Relaxed surfaces of Te3La2Ca2Li12 (R-3m)

Miller indices refer to the conventional cell with roughly a = 4.6 Å, c = 79.3 Å. A slab's termination, or an adsorbate's site, needn't be the most stable one. Unless it was free, the lattice is the bulk crystal's, which may come from another functional.

A (0001) slab (2 Ca, 2 La, 12 Li and 3 Te atoms), relaxed in r2SCAN with the first 11 atoms held:
19
Lattice="4.6885 0 0 -2.3443 4.0604 0 0 0 39.1727" pbc="T T F"
Te 0 0 13.243
La 0 2.707 14.983
Te 2.344 1.353 16.933
Ca 0 0 18.665
Li 0 2.707 20.888
Li 2.344 1.353 21.434
Li 0 0 22.437
Li 0 2.707 23.713
Li 2.344 1.353 24.548
Li 0 0 25.544
Li 0 2.707 26.697
Ca 0 0 7.965
Te 0 2.707 9.531
La 2.344 1.353 11.502
Li 2.344 1.353 27.565
Li 0 0 28.729
Li 0 2.707 29.805
Li 2.344 1.353 30.522
Li 0 0 31.883

A (1 0 -1 10) slab (6 Ca, 6 La, 36 Li and 9 Te atoms), relaxed in r2SCAN with the first 22 atoms held:
57
Lattice="4.6885 0 0 0 29.0956 0 0 0 26.2445" pbc="T T F"
Li 2.344 6.621 11.236
Li 2.344 12.539 11.184
Li 2.344 17.92 11.414
Ca 0 20.518 11.578
Li 0 14.051 11.919
Li 0 8.139 11.968
Te 2.344 22.681 11.97
La 0 25.037 12.262
Li 2.344 9.899 12.572
Li 2.344 15.419 12.728
Te 2.344 27.207 12.65
La 0 0.281 13.039
Te 2.344 2.637 13.33
Li 0 17.179 13.333
Li 0 11.267 13.382
Ca 0 4.8 13.722
Li 2.344 7.398 13.886
Li 2.344 12.779 14.116
Li 2.344 18.697 14.064
Li 0 8.51 14.83
Li 0 14.428 14.778
Li 0 19.809 15.009
Li 0 16.125 7.437
Li 2.344 6.467 8.052
Li 0 8.864 8.06
Li 2.344 11.463 8.239
Te 0 21.211 8.337
Ca 2.344 19.059 8.428
Te 0 25.658 8.93
Li 0 13.397 9.044
La 2.344 23.454 8.969
Li 2.344 15.312 9.445
Te 0 1.023 9.742
La 2.344 27.771 9.666
Li 0 6.043 9.804
Li 2.344 8.962 9.842
Ca 2.344 3.114 10.251
Li 0 16.803 10.291
Li 0 10.764 10.434
Ca 2.344 22.389 14.97
Li 2.344 16.292 15.432
Te 0 24.392 15.683
La 2.344 26.742 15.658
Li 2.344 10.038 15.804
La 2.344 1.927 16.353
Li 0 11.866 16.366
Te 0 28.834 16.4
Li 2.344 13.818 16.737
Li 0 17.17 16.692
Ca 2.344 6.314 16.846
Te 0 4.167 16.975
Li 2.344 19.389 16.991
Li 0 21.786 17.326
Li 0 9.252 17.805
Li 0 14.134 18.378
Li 2.344 11.566 18.549
Li 2.344 16.335 18.529
